Relaxed structures from a DFT study of these cases:
- the (10-12)[1-210] symmetric tilt grain boundary in hcp Ru; pulled along its normal at 0 K with the lateral lattice held, 32-site bicrystal 2.7 Å across at its narrowest with boundaries 13 Å apart
- a perfect crystal of hcp Ru; pulled normal to (10-12) at 0 K with the lateral lattice held and no shear, in its smallest cell

They can include metastable forms, forms that only their symmetry keeps from distorting, and reference structures, such as a clean host or a free molecule. Many lattices were held, and may come from another functional. Learned potentials proposed many of the starting structures, and made any amorphous part.

A periodic cell (32 Ru atoms), relaxed in r2SCAN with the lattice held, which leaves a tensile stress of 0.2 GPa along z:
32
Lattice="2.7082 0 0 0 6.3423 0 0 0 25.4261" pbc="T T T"
Ru 2.706 1.267 0.007
Ru 2.706 3.861 0.007
Ru 1.352 5.712 1.317
Ru 1.352 2.976 1.962
Ru 2.706 0.976 2.932
Ru 2.706 4.739 3.456
Ru 1.352 2.741 4.544
Ru 1.352 0.148 5.043
Ru 2.706 4.472 6.09
Ru 2.706 1.875 6.638
Ru 1.352 6.199 7.685
Ru 1.352 3.605 8.184
Ru 2.706 1.607 9.272
Ru 2.706 5.37 9.796
Ru 1.352 3.371 10.765
Ru 1.352 0.634 11.41
Ru 2.706 2.485 12.72
Ru 2.706 5.079 12.72
Ru 1.352 0.634 14.031
Ru 1.352 3.37 14.675
Ru 2.706 5.37 15.644
Ru 2.707 1.607 16.169
Ru 1.353 3.605 17.257
Ru 1.352 6.198 17.755
Ru 2.707 1.874 18.803
Ru 2.706 4.471 19.35
Ru 1.352 0.147 20.398
Ru 1.353 2.74 20.897
Ru 2.707 4.739 21.984
Ru 2.707 0.976 22.509
Ru 1.352 2.976 23.478
Ru 1.353 5.711 24.123

A periodic cell (32 Ru atoms), relaxed in r2SCAN with the lattice held, which leaves a tensile stress of 14.2 GPa along z:
32
Lattice="2.7082 0 0 0 6.3423 0 0 0 26.1889" pbc="T T T"
Ru 2.707 1.217 0.007
Ru 2.707 3.817 0.007
Ru 1.353 5.694 1.348
Ru 1.353 2.985 2.041
Ru 2.707 0.962 3.04
Ru 2.707 4.722 3.568
Ru 1.353 2.729 4.686
Ru 1.353 0.143 5.199
Ru 2.707 4.467 6.272
Ru 2.707 1.871 6.835
Ru 1.353 6.195 7.91
Ru 1.353 3.609 8.422
Ru 2.707 1.616 9.54
Ru 2.707 5.377 10.067
Ru 1.353 3.353 11.067
Ru 1.353 0.645 11.76
Ru 2.706 2.522 13.101
Ru 2.707 5.122 13.102
Ru 1.352 0.646 14.442
Ru 1.352 3.354 15.135
Ru 2.706 5.378 16.135
Ru 2.706 1.618 16.663
Ru 1.352 3.61 17.78
Ru 1.352 6.197 18.293
Ru 2.706 1.873 19.367
Ru 2.706 4.468 19.93
Ru 1.352 0.144 21.004
Ru 1.352 2.73 21.516
Ru 2.706 4.723 22.634
Ru 2.706 0.963 23.162
Ru 1.353 2.987 24.162
Ru 1.353 5.694 24.854

A periodic cell (32 Ru atoms), relaxed in r2SCAN with the lattice held, which leaves a tensile stress of 24.7 GPa along z:
32
Lattice="2.7082 0 0 0 6.3423 0 0 0 26.9517" pbc="T T T"
Ru 0 1.192 0.009
Ru 0 3.796 0.004
Ru 1.354 5.7 1.374
Ru 1.354 3.009 2.117
Ru 0 0.962 3.159
Ru 0 4.718 3.672
Ru 1.354 2.733 4.829
Ru 1.354 0.153 5.351
Ru 0 4.477 6.456
Ru 0 1.879 7.029
Ru 1.354 6.203 8.134
Ru 1.354 3.622 8.656
Ru 2.708 1.638 9.813
Ru 2.707 5.393 10.325
Ru 1.353 3.347 11.368
Ru 1.353 0.656 12.111
Ru 2.707 2.559 13.481
Ru 2.707 5.163 13.477
Ru 1.353 0.653 14.847
Ru 1.353 3.346 15.593
Ru 2.707 5.394 16.636
Ru 2.707 1.638 17.147
Ru 1.353 3.621 18.305
Ru 1.353 6.202 18.827
Ru 2.707 1.878 19.932
Ru 2.707 4.475 20.505
Ru 1.354 0.152 21.61
Ru 1.354 2.732 22.132
Ru 0 4.716 23.289
Ru 0 0.96 23.799
Ru 1.354 3.008 24.844
Ru 1.354 5.702 25.59

A periodic cell (32 Ru atoms), relaxed in r2SCAN with the lattice held, which leaves a tensile stress of 32.3 GPa along z:
32
Lattice="2.7082 0 0 0 6.3423 0 0 0 27.7145" pbc="T T T"
Ru 0.001 1.166 0.008
Ru 0.001 3.778 0.002
Ru 1.356 5.702 1.396
Ru 1.356 3.02 2.193
Ru 0.002 0.956 3.297
Ru 0.002 4.706 3.768
Ru 1.357 2.732 4.966
Ru 1.357 0.153 5.509
Ru 0.003 4.479 6.649
Ru 0.003 1.877 7.21
Ru 1.357 6.203 8.35
Ru 1.357 3.624 8.895
Ru 0.003 1.652 10.094
Ru 0.003 5.402 10.56
Ru 1.356 3.338 11.667
Ru 1.356 0.651 12.469
Ru 0.002 2.579 13.86
Ru 0.002 5.192 13.864
Ru 1.356 0.654 15.254
Ru 1.355 3.339 16.052
Ru 0.001 5.402 17.157
Ru 0.001 1.653 17.626
Ru 1.355 3.626 18.824
Ru 1.354 6.205 19.368
Ru 0 1.879 20.508
Ru 0 4.482 21.069
Ru 1.354 0.155 22.208
Ru 1.355 2.734 22.753
Ru 0.001 4.707 23.951
Ru 0.001 0.957 24.418
Ru 1.355 3.021 25.525
Ru 1.355 5.706 26.326

A periodic cell (32 Ru atoms), relaxed in r2SCAN with the lattice held, which leaves a tensile stress of 36.9 GPa along z:
32
Lattice="2.7082 0 0 0 6.3423 0 0 0 28.4773" pbc="T T T"
Ru 0.005 1.121 0.037
Ru 0.005 3.751 0.001
Ru 1.359 5.675 1.431
Ru 1.36 3.015 2.279
Ru 0.006 0.952 3.457
Ru 0.006 4.694 3.848
Ru 1.359 2.726 5.089
Ru 1.36 0.144 5.687
Ru 0.005 4.477 6.869
Ru 0.005 1.871 7.362
Ru 1.359 6.202 8.544
Ru 1.359 3.62 9.147
Ru 0.005 1.655 10.39
Ru 0.005 5.398 10.77
Ru 1.358 3.333 11.955
Ru 1.359 0.669 12.824
Ru 0.004 2.603 14.234
Ru 0.004 5.234 14.234
Ru 1.359 0.67 15.643
Ru 1.358 3.337 16.513
Ru 0.004 5.401 17.698
Ru 0.004 1.66 18.078
Ru 1.359 3.626 19.32
Ru 1.358 6.208 19.926
Ru 0.004 1.875 21.112
Ru 0.005 4.482 21.594
Ru 1.359 0.15 22.78
Ru 1.359 2.733 23.391
Ru 0.005 4.696 24.634
Ru 0.005 0.955 25.005
Ru 1.359 3.022 26.196
Ru 1.359 5.695 27.092

A periodic cell (32 Ru atoms), relaxed in r2SCAN with the lattice held, which leaves a tensile stress of 37.4 GPa along z:
32
Lattice="2.7082 0 0 0 6.3423 0 0 0 28.668" pbc="T T T"
Ru 0.008 1.105 0.039
Ru 1.362 5.66 1.433
Ru 1.362 3.009 2.292
Ru 0.008 0.951 3.494
Ru 0.008 4.693 3.852
Ru 1.361 2.723 5.107
Ru 1.362 0.14 5.73
Ru 0.007 4.474 6.93
Ru 0.008 1.87 7.382
Ru 1.361 6.203 8.582
Ru 1.36 3.62 9.21
Ru 0.006 1.654 10.468
Ru 0.006 5.396 10.815
Ru 1.36 3.337 12.021
Ru 1.358 0.681 12.908
Ru 0.004 2.613 14.321
Ru 0.004 5.249 14.32
Ru 1.358 0.682 15.73
Ru 1.358 3.343 16.621
Ru 0.004 5.403 17.827
Ru 0.004 1.663 18.177
Ru 1.359 3.629 19.431
Ru 1.359 6.213 20.06
Ru 0.005 1.879 21.265
Ru 0.005 4.484 21.707
Ru 1.36 0.152 22.911
Ru 1.36 2.736 23.549
Ru 0.006 4.698 24.808
Ru 0.006 0.958 25.141
Ru 1.361 3.019 26.356
Ru 1.361 5.685 27.279
Ru 0.008 3.74 28.663

A periodic cell (32 Ru atoms), relaxed in PBEsol with the lattice held, which leaves a tensile stress of 0.3 GPa along z:
32
Lattice="2.6925 0 0 0 6.3055 0 0 0 25.2789" pbc="T T T"
Ru 2.69 1.269 -0.001
Ru 2.69 3.847 -0.002
Ru 1.344 5.677 1.304
Ru 1.344 2.957 1.938
Ru 2.69 0.971 2.906
Ru 2.69 4.712 3.427
Ru 1.344 2.722 4.506
Ru 1.344 0.143 5.005
Ru 2.69 4.441 6.047
Ru 2.69 1.859 6.59
Ru 1.344 6.158 7.631
Ru 1.344 3.579 8.13
Ru 2.69 1.588 9.21
Ru 2.69 5.329 9.73
Ru 1.344 3.344 10.698
Ru 1.344 0.622 11.333
Ru 2.69 2.453 12.638
Ru 2.69 5.031 12.637
Ru 1.344 0.622 13.943
Ru 1.344 3.343 14.577
Ru 2.69 5.329 15.546
Ru 2.69 1.588 16.066
Ru 1.344 3.578 17.145
Ru 1.344 6.158 17.644
Ru 2.69 1.859 18.686
Ru 2.69 4.44 19.229
Ru 1.344 0.142 20.271
Ru 1.344 2.722 20.77
Ru 2.69 4.711 21.849
Ru 2.69 0.97 22.369
Ru 1.344 2.955 23.337
Ru 1.344 5.678 23.972

A periodic cell (32 Ru atoms), relaxed in PBEsol with the lattice held, which leaves a tensile stress of 14.9 GPa along z:
32
Lattice="2.6925 0 0 0 6.3055 0 0 0 26.0373" pbc="T T T"
Ru 2.683 1.232 -0.001
Ru 2.683 3.814 -0.001
Ru 1.337 5.668 1.336
Ru 1.337 2.972 2.014
Ru 2.684 0.964 3.016
Ru 2.684 4.703 3.538
Ru 1.338 2.717 4.647
Ru 1.337 0.143 5.161
Ru 2.684 4.442 6.228
Ru 2.684 1.862 6.787
Ru 1.338 6.16 7.855
Ru 1.338 3.586 8.368
Ru 2.684 1.6 9.478
Ru 2.684 5.339 9.999
Ru 1.337 3.331 11.002
Ru 1.337 0.634 11.68
Ru 2.683 2.489 13.017
Ru 2.683 5.071 13.019
Ru 1.337 0.635 14.355
Ru 1.337 3.331 15.032
Ru 2.683 5.339 16.034
Ru 2.683 1.6 16.557
Ru 1.337 3.586 17.666
Ru 1.337 6.16 18.18
Ru 2.684 1.862 19.247
Ru 2.684 4.442 19.806
Ru 1.337 0.143 20.873
Ru 1.338 2.717 21.387
Ru 2.683 4.703 22.496
Ru 2.683 0.964 23.018
Ru 1.337 2.972 24.02
Ru 1.337 5.668 24.698

A periodic cell (32 Ru atoms), relaxed in PBEsol with the lattice held, which leaves a tensile stress of 25.9 GPa along z:
32
Lattice="2.6925 0 0 0 6.3055 0 0 0 26.7956" pbc="T T T"
Ru 2.682 1.201 0.002
Ru 2.681 3.787 0.001
Ru 1.336 5.667 1.368
Ru 1.335 2.984 2.092
Ru 2.681 0.955 3.14
Ru 2.682 4.69 3.646
Ru 1.335 2.712 4.793
Ru 1.335 0.143 5.318
Ru 2.681 4.441 6.416
Ru 2.681 1.86 6.984
Ru 1.335 6.158 8.083
Ru 1.334 3.588 8.607
Ru 2.681 1.611 9.754
Ru 2.681 5.346 10.261
Ru 1.335 3.316 11.308
Ru 1.335 0.632 12.033
Ru 2.681 2.513 13.399
Ru 2.682 5.099 13.4
Ru 1.335 0.634 14.766
Ru 1.335 3.316 15.49
Ru 2.681 5.345 16.538
Ru 2.682 1.61 17.044
Ru 1.335 3.588 18.191
Ru 1.336 6.157 18.716
Ru 2.682 1.859 19.814
Ru 2.682 4.441 20.382
Ru 1.335 0.142 21.48
Ru 1.335 2.711 22.006
Ru 2.682 4.69 23.152
Ru 2.682 0.955 23.658
Ru 1.336 2.984 24.706
Ru 1.336 5.666 25.43

A periodic cell (32 Ru atoms), relaxed in PBEsol with the lattice held, which leaves a tensile stress of 33.9 GPa along z:
32
Lattice="2.6925 0 0 0 6.3055 0 0 0 27.554" pbc="T T T"
Ru 2.68 1.176 0.002
Ru 1.334 5.667 1.391
Ru 1.334 2.991 2.16
Ru 2.68 0.947 3.27
Ru 2.68 4.675 3.739
Ru 1.334 2.708 4.927
Ru 1.334 0.139 5.469
Ru 2.681 4.44 6.603
Ru 2.681 1.854 7.163
Ru 1.334 6.155 8.297
Ru 1.335 3.586 8.84
Ru 2.681 1.619 10.028
Ru 2.681 5.348 10.494
Ru 1.334 3.303 11.606
Ru 1.335 0.624 12.38
Ru 2.68 2.525 13.771
Ru 2.681 5.118 13.775
Ru 1.334 0.626 15.167
Ru 1.334 3.303 15.936
Ru 2.68 5.347 17.046
Ru 2.68 1.618 17.515
Ru 1.334 3.586 18.703
Ru 1.334 6.154 19.245
Ru 2.68 1.853 20.38
Ru 2.68 4.439 20.938
Ru 1.334 0.139 22.073
Ru 1.334 2.708 22.617
Ru 2.68 4.674 23.805
Ru 2.68 0.945 24.27
Ru 1.334 2.991 25.383
Ru 1.334 5.671 26.158
Ru 2.679 3.769 27.549

A periodic cell (32 Ru atoms), relaxed in PBEsol with the lattice held, which leaves a tensile stress of 39.1 GPa along z:
32
Lattice="2.6925 0 0 0 6.3055 0 0 0 28.3123" pbc="T T T"
Ru 1.338 5.668 1.406
Ru 1.338 2.996 2.233
Ru 2.684 0.948 3.426
Ru 2.684 4.668 3.815
Ru 1.338 2.711 5.051
Ru 1.338 0.137 5.639
Ru 2.684 4.444 6.82
Ru 2.685 1.852 7.318
Ru 1.339 6.159 8.501
Ru 1.338 3.586 9.086
Ru 2.684 1.628 10.324
Ru 2.684 5.348 10.714
Ru 1.338 3.3 11.907
Ru 1.337 0.631 12.729
Ru 2.683 2.541 14.148
Ru 2.683 5.151 14.148
Ru 1.337 0.632 15.567
Ru 1.337 3.3 16.389
Ru 2.684 5.348 17.582
Ru 2.683 1.626 17.97
Ru 1.338 3.585 19.209
Ru 1.338 6.159 19.795
Ru 2.684 1.853 20.977
Ru 2.684 4.445 21.475
Ru 1.338 0.138 22.658
Ru 1.338 2.712 23.242
Ru 2.684 4.67 24.48
Ru 2.684 0.949 24.872
Ru 1.337 2.997 26.063
Ru 1.338 5.664 26.881
Ru 2.684 1.146 28.297
Ru 2.684 3.756 28.304

A periodic cell (32 Ru atoms), relaxed in PBEsol with the lattice held, which leaves a tensile stress of 40.7 GPa along z:
32
Lattice="2.6925 0 0 0 6.3055 0 0 0 29.0707" pbc="T T T"
Ru 1.34 5.628 1.415
Ru 1.339 2.981 2.297
Ru 2.685 0.957 3.593
Ru 2.685 4.675 3.829
Ru 1.339 2.721 5.15
Ru 1.34 0.133 5.821
Ru 2.685 4.443 7.104
Ru 2.686 1.861 7.421
Ru 1.339 6.176 8.703
Ru 1.34 3.59 9.36
Ru 2.686 1.625 10.678
Ru 2.686 5.344 10.937
Ru 1.339 3.322 12.224
Ru 1.34 0.687 13.045
Ru 2.686 2.57 14.517
Ru 2.686 5.205 14.464
Ru 1.34 0.654 15.926
Ru 1.34 3.306 16.828
Ru 2.686 5.33 18.127
Ru 2.686 1.613 18.354
Ru 1.34 3.566 19.681
Ru 1.341 6.156 20.357
Ru 2.687 1.845 21.643
Ru 2.687 4.427 21.952
Ru 1.341 0.112 23.24
Ru 1.341 2.701 23.902
Ru 2.687 4.664 25.226
Ru 2.687 0.947 25.474
Ru 1.341 2.967 26.767
Ru 1.34 5.61 27.603
Ru 2.686 1.084 29.034
Ru 2.686 3.719 29.064

A periodic cell (32 Ru atoms), relaxed in PBEsol with the lattice held, which leaves a tensile stress of 40.8 GPa along z:
32
Lattice="2.6925 0 0 0 6.3055 0 0 0 29.2603" pbc="T T T"
Ru 1.331 5.617 1.403
Ru 1.33 2.978 2.308
Ru 2.676 0.966 3.63
Ru 2.676 4.682 3.821
Ru 1.33 2.731 5.173
Ru 1.331 0.139 5.865
Ru 2.677 4.453 7.172
Ru 2.677 1.872 7.446
Ru 1.331 6.191 8.755
Ru 1.332 3.6 9.429
Ru 2.679 1.636 10.771
Ru 2.678 5.353 10.995
Ru 1.332 3.341 12.309
Ru 1.334 0.712 13.128
Ru 2.68 5.229 14.547
Ru 2.68 2.587 14.611
Ru 1.334 0.67 16.018
Ru 1.334 3.309 16.943
Ru 2.681 5.321 18.265
Ru 2.681 1.606 18.449
Ru 1.335 3.555 19.805
Ru 1.335 6.149 20.5
Ru 2.681 1.836 21.809
Ru 2.681 4.416 22.078
Ru 1.334 0.099 23.391
Ru 1.334 2.69 24.064
Ru 2.68 4.654 25.41
Ru 2.68 0.937 25.629
Ru 1.334 2.95 26.943
Ru 1.332 5.586 27.772
Ru 2.678 1.064 29.2
Ru 2.678 3.705 29.246

A periodic cell (32 Ru atoms), relaxed in RPBE with the lattice held, which leaves a tensile stress of 0.1 GPa along z:
32
Lattice="2.7352 0 0 0 6.4056 0 0 0 25.68" pbc="T T T"
Ru 2.731 1.277 0.006
Ru 2.731 3.897 0.003
Ru 1.363 5.762 1.328
Ru 1.363 3.003 1.978
Ru 2.731 0.982 2.958
Ru 2.731 4.781 3.488
Ru 1.364 2.762 4.585
Ru 1.364 0.142 5.089
Ru 2.732 4.51 6.148
Ru 2.732 1.886 6.7
Ru 1.364 6.252 7.758
Ru 1.364 3.633 8.262
Ru 2.732 1.614 9.36
Ru 2.732 5.414 9.89
Ru 1.364 3.393 10.869
Ru 1.364 0.632 11.519
Ru 2.731 2.499 12.844
Ru 2.732 5.119 12.842
Ru 1.364 0.632 14.167
Ru 1.364 3.395 14.818
Ru 2.731 5.415 15.799
Ru 2.731 1.615 16.327
Ru 1.364 3.633 17.425
Ru 1.364 6.252 17.929
Ru 2.731 1.885 18.987
Ru 2.731 4.509 19.54
Ru 1.363 0.142 20.598
Ru 1.364 2.762 21.102
Ru 2.731 4.78 22.2
Ru 2.731 0.98 22.729
Ru 1.363 3 23.709
Ru 1.363 5.764 24.361

A periodic cell (32 Ru atoms), relaxed in RPBE with the lattice held, which leaves a tensile stress of 12.5 GPa along z:
32
Lattice="2.7352 0 0 0 6.4056 0 0 0 26.4504" pbc="T T T"
Ru 2.73 1.23 -0.001
Ru 2.73 3.856 0.004
Ru 1.362 5.75 1.357
Ru 1.363 3.013 2.057
Ru 2.73 0.968 3.07
Ru 2.73 4.765 3.6
Ru 1.362 2.752 4.73
Ru 1.363 0.139 5.247
Ru 2.73 4.506 6.332
Ru 2.73 1.884 6.901
Ru 1.362 6.252 7.985
Ru 1.362 3.639 8.503
Ru 2.73 1.625 9.632
Ru 2.73 5.422 10.162
Ru 1.362 3.378 11.176
Ru 1.362 0.643 11.874
Ru 2.729 2.536 13.228
Ru 2.73 5.162 13.231
Ru 1.362 0.644 14.585
Ru 1.362 3.377 15.281
Ru 2.73 5.421 16.294
Ru 2.73 1.625 16.826
Ru 1.362 3.638 17.954
Ru 1.362 6.251 18.472
Ru 2.73 1.884 19.558
Ru 2.73 4.506 20.126
Ru 1.362 0.138 21.211
Ru 1.362 2.752 21.729
Ru 2.73 4.765 22.856
Ru 2.73 0.969 23.389
Ru 1.362 3.014 24.402
Ru 1.362 5.747 25.098

A periodic cell (32 Ru atoms), relaxed in RPBE with the lattice held, which leaves a tensile stress of 21.7 GPa along z:
32
Lattice="2.7352 0 0 0 6.4056 0 0 0 27.2208" pbc="T T T"
Ru 2.734 3.825 0
Ru 1.366 5.745 1.38
Ru 1.366 3.023 2.13
Ru 2.734 0.955 3.191
Ru 2.734 4.747 3.703
Ru 1.366 2.744 4.87
Ru 1.366 0.136 5.401
Ru 2.734 4.503 6.517
Ru 2.734 1.879 7.092
Ru 1.366 6.246 8.21
Ru 1.366 3.639 8.74
Ru 2.734 1.634 9.906
Ru 2.734 5.426 10.419
Ru 1.367 3.36 11.48
Ru 1.367 0.64 12.227
Ru 2.734 2.558 13.61
Ru 2.734 5.189 13.61
Ru 1.367 0.639 14.993
Ru 1.367 3.36 15.741
Ru 2.734 5.426 16.8
Ru 2.734 1.634 17.315
Ru 1.366 3.639 18.481
Ru 1.367 6.246 19.01
Ru 2.734 1.879 20.127
Ru 2.734 4.503 20.703
Ru 1.366 0.136 21.82
Ru 1.366 2.744 22.35
Ru 2.734 4.748 23.515
Ru 2.734 0.956 24.03
Ru 1.366 3.023 25.09
Ru 1.366 5.743 25.836
Ru 2.734 1.195 27.217

A periodic cell (32 Ru atoms), relaxed in RPBE with the lattice held, which leaves a tensile stress of 28.5 GPa along z:
32
Lattice="2.7352 0 0 0 6.4056 0 0 0 27.9912" pbc="T T T"
Ru 2.732 1.172 0.003
Ru 2.732 3.81 0.002
Ru 1.365 5.748 1.409
Ru 1.365 3.033 2.21
Ru 2.733 0.95 3.335
Ru 2.732 4.735 3.805
Ru 1.365 2.742 5.013
Ru 1.365 0.135 5.564
Ru 2.733 4.505 6.715
Ru 2.733 1.876 7.282
Ru 1.365 6.246 8.434
Ru 1.366 3.638 8.983
Ru 2.733 1.646 10.19
Ru 2.734 5.432 10.665
Ru 1.366 3.349 11.786
Ru 1.365 0.64 12.581
Ru 2.733 2.576 13.996
Ru 2.733 5.214 13.982
Ru 1.366 0.633 15.397
Ru 1.365 3.352 16.205
Ru 2.733 5.436 17.332
Ru 2.733 1.65 17.799
Ru 1.366 3.641 19.008
Ru 1.366 6.248 19.56
Ru 2.733 1.879 20.712
Ru 2.733 4.508 21.278
Ru 1.366 0.138 22.43
Ru 1.365 2.745 22.98
Ru 2.732 4.737 24.189
Ru 2.733 0.952 24.659
Ru 1.365 3.035 25.784
Ru 1.365 5.75 26.585

A periodic cell (32 Ru atoms), relaxed in RPBE with the lattice held, which leaves a tensile stress of 32.5 GPa along z:
32
Lattice="2.7352 0 0 0 6.4056 0 0 0 28.7616" pbc="T T T"
Ru 2.729 1.14 0.007
Ru 2.728 3.797 0
Ru 1.361 5.74 1.432
Ru 1.362 3.04 2.289
Ru 2.729 0.956 3.498
Ru 2.73 4.734 3.88
Ru 1.362 2.748 5.135
Ru 1.362 0.137 5.742
Ru 2.73 4.513 6.943
Ru 2.73 1.88 7.433
Ru 1.363 6.255 8.633
Ru 1.363 3.645 9.24
Ru 2.731 1.659 10.495
Ru 2.731 5.437 10.879
Ru 1.363 3.353 12.088
Ru 1.363 0.654 12.94
Ru 2.73 2.596 14.377
Ru 2.73 5.253 14.363
Ru 1.363 0.647 15.795
Ru 1.362 3.352 16.669
Ru 2.73 5.437 17.882
Ru 2.729 1.66 18.257
Ru 1.362 3.644 19.512
Ru 1.362 6.255 20.126
Ru 2.729 1.88 21.33
Ru 2.729 4.514 21.811
Ru 1.361 0.138 23.015
Ru 1.361 2.749 23.626
Ru 2.729 4.734 24.883
Ru 2.729 0.956 25.26
Ru 1.361 3.04 26.471
Ru 1.361 5.744 27.339

A periodic cell (32 Ru atoms), relaxed in RPBE with the lattice held, which leaves a tensile stress of 33.4 GPa along z:
32
Lattice="2.7352 0 0 0 6.4056 0 0 0 29.532" pbc="T T T"
Ru 1.36 5.679 1.419
Ru 1.36 3.011 2.357
Ru 2.728 0.957 3.664
Ru 2.728 4.733 3.882
Ru 1.36 2.75 5.224
Ru 1.36 0.127 5.931
Ru 2.727 4.508 7.235
Ru 2.728 1.887 7.524
Ru 1.36 6.268 8.827
Ru 1.359 3.645 9.534
Ru 2.727 1.661 10.876
Ru 2.727 5.437 11.094
Ru 1.359 3.383 12.403
Ru 1.358 0.714 13.333
Ru 2.725 2.65 14.767
Ru 2.725 5.331 14.776
Ru 1.358 0.719 16.213
Ru 1.359 3.383 17.125
Ru 2.727 5.436 18.432
Ru 2.726 1.659 18.657
Ru 1.359 3.646 19.995
Ru 1.36 6.268 20.7
Ru 2.727 1.887 21.999
Ru 2.727 4.507 22.295
Ru 1.36 0.124 23.595
Ru 1.36 2.744 24.295
Ru 2.728 4.732 25.636
Ru 2.728 0.955 25.863
Ru 1.36 3.007 27.169
Ru 1.36 5.669 28.071
Ru 2.728 1.06 29.505
Ru 2.727 3.742 29.524

A periodic cell (32 Ru atoms), relaxed in RPBE with the lattice held, which leaves a tensile stress of 33.6 GPa along z:
32
Lattice="2.7352 0 0 0 6.4056 0 0 0 29.9172" pbc="T T T"
Ru 1.356 5.632 1.417
Ru 1.356 2.982 2.395
Ru 2.723 0.949 3.751
Ru 2.724 4.721 3.888
Ru 1.356 2.747 5.282
Ru 1.355 0.119 6.024
Ru 2.722 4.503 7.375
Ru 2.722 1.884 7.587
Ru 1.355 6.271 8.936
Ru 1.355 3.643 9.672
Ru 2.723 1.665 11.064
Ru 2.722 5.437 11.212
Ru 1.355 3.405 12.56
Ru 1.355 0.757 13.521
Ru 2.723 2.683 14.961
Ru 2.723 5.376 14.962
Ru 1.356 0.757 16.403
Ru 1.356 3.402 17.357
Ru 2.724 5.433 18.709
Ru 2.724 1.661 18.855
Ru 1.356 3.639 20.245
Ru 1.357 6.264 20.985
Ru 2.724 1.878 22.332
Ru 2.724 4.497 22.548
Ru 1.356 0.109 23.895
Ru 1.357 2.734 24.628
Ru 2.724 4.717 26.019
Ru 2.724 0.943 26.173
Ru 1.356 2.974 27.52
Ru 1.356 5.619 28.45
Ru 2.724 1.007 29.885
Ru 2.724 3.7 29.91

A periodic cell (32 Ru atoms), relaxed in RPBE with the lattice held, which leaves a tensile stress of 33.6 GPa along z:
32
Lattice="2.7352 0 0 0 6.4056 0 0 0 30.1098" pbc="T T T"
Ru 1.355 5.597 1.436
Ru 1.356 2.96 2.415
Ru 2.724 0.94 3.781
Ru 2.724 4.711 3.893
Ru 1.356 2.736 5.309
Ru 1.357 0.107 6.063
Ru 2.724 4.498 7.427
Ru 2.724 1.878 7.609
Ru 1.356 6.267 8.976
Ru 1.356 3.639 9.731
Ru 2.724 1.666 11.141
Ru 2.723 5.437 11.256
Ru 1.356 3.414 12.626
Ru 1.356 0.779 13.599
Ru 2.723 2.699 15.044
Ru 2.724 5.398 15.032
Ru 1.355 0.772 16.476
Ru 1.355 3.404 17.48
Ru 2.722 5.423 18.85
Ru 2.722 1.653 18.952
Ru 1.354 3.626 20.373
Ru 1.354 6.256 21.132
Ru 2.722 1.865 22.494
Ru 2.721 4.485 22.676
Ru 1.354 0.099 24.044
Ru 1.355 2.728 24.799
Ru 2.722 4.701 26.207
Ru 2.722 0.931 26.323
Ru 1.355 2.956 27.693
Ru 1.355 5.595 28.668
Ru 2.722 0.975 30.105
Ru 2.722 3.672 30.105

A periodic cell (2 Ru atoms), relaxed in r2SCAN with the lattice held, which leaves a tensile stress of 0.2 GPa along z:
2
Lattice="1.3541 1.7346 1.5785 -2.7082 0 0 0 -2.8731 3.1571" pbc="T T T"
Ru -1.355 -0.141 1.315
Ru 0.001 -0.998 3.421

A periodic cell (2 Ru atoms), relaxed in r2SCAN with the lattice held, which leaves a tensile stress of 16.7 GPa along z:
2
Lattice="1.3541 1.7346 1.6259 -2.7082 0 0 0 -2.8731 3.2518" pbc="T T T"
Ru -1.355 -0.141 1.354
Ru 0.001 -0.997 3.524

A periodic cell (2 Ru atoms), relaxed in r2SCAN with the lattice held, which leaves a tensile stress of 28.9 GPa along z:
2
Lattice="1.3541 1.7346 1.6733 -2.7082 0 0 0 -2.8731 3.3465" pbc="T T T"
Ru -1.355 -0.141 1.398
Ru 0.001 -0.998 3.622

A periodic cell (2 Ru atoms), relaxed in r2SCAN with the lattice held, which leaves a tensile stress of 36.9 GPa along z:
2
Lattice="1.3541 1.7346 1.7206 -2.7082 0 0 0 -2.8731 3.4412" pbc="T T T"
Ru -1.355 -0.139 1.451
Ru 0 -0.999 3.711

A periodic cell (2 Ru atoms), relaxed in r2SCAN with the lattice held, which leaves a tensile stress of 40.8 GPa along z:
2
Lattice="1.3541 1.7346 1.768 -2.7082 0 0 0 -2.8731 3.536" pbc="T T T"
Ru -1.354 -0.135 1.524
Ru 0 -1.003 3.78

A periodic cell (2 Ru atoms), relaxed in r2SCAN with the lattice held, which leaves a tensile stress of 40.5 GPa along z:
2
Lattice="1.3541 1.7346 1.8153 -2.7082 0 0 0 -2.8731 3.6307" pbc="T T T"
Ru -1.354 -0.132 1.616
Ru 0 -1.006 3.83

A periodic cell (2 Ru atoms), relaxed in r2SCAN with the lattice held, which leaves a tensile stress of 38.7 GPa along z:
2
Lattice="1.3541 1.7346 1.8627 -2.7082 0 0 0 -2.8731 3.7254" pbc="T T T"
Ru -1.355 -0.132 1.707
Ru 0.001 -1.007 3.881

A periodic cell (2 Ru atoms), relaxed in r2SCAN with the lattice held, which leaves a tensile stress of 37.9 GPa along z:
2
Lattice="1.3541 1.7346 1.91 -2.7082 0 0 0 -2.8731 3.8201" pbc="T T T"
Ru -1.354 -0.133 1.791
Ru 0 -1.005 3.94

A periodic cell (2 Ru atoms), relaxed in r2SCAN with the lattice held, which leaves a tensile stress of 41.1 GPa along z:
2
Lattice="1.3541 1.7346 1.7917 -2.7082 0 0 0 -2.8731 3.5833" pbc="T T T"
Ru -1.354 -0.134 1.568
Ru 0 -1.005 3.807

A periodic cell (2 Ru atoms), relaxed in r2SCAN with the lattice held, which leaves a tensile stress of 40.9 GPa along z:
2
Lattice="1.3541 1.7346 1.8035 -2.7082 0 0 0 -2.8731 3.607" pbc="T T T"
Ru -1.354 -0.133 1.591
Ru 0 -1.005 3.819

A periodic cell (2 Ru atoms), relaxed in PBEsol with the lattice held, which leaves a tensile stress of 0.0 GPa along z:
2
Lattice="1.3462 1.7245 1.5694 -2.6925 0 0 0 -2.8565 3.1388" pbc="T T T"
Ru -1.347 -0.14 1.307
Ru 0.001 -0.992 3.401

A periodic cell (2 Ru atoms), relaxed in PBEsol with the lattice held, which leaves a tensile stress of 17.1 GPa along z:
2
Lattice="1.3462 1.7245 1.6165 -2.6925 0 0 0 -2.8565 3.233" pbc="T T T"
Ru -1.347 -0.14 1.346
Ru 0.001 -0.991 3.503

A periodic cell (2 Ru atoms), relaxed in PBEsol with the lattice held, which leaves a tensile stress of 29.8 GPa along z:
2
Lattice="1.3462 1.7245 1.6636 -2.6925 0 0 0 -2.8565 3.3271" pbc="T T T"
Ru -1.347 -0.14 1.389
Ru 0.001 -0.992 3.602
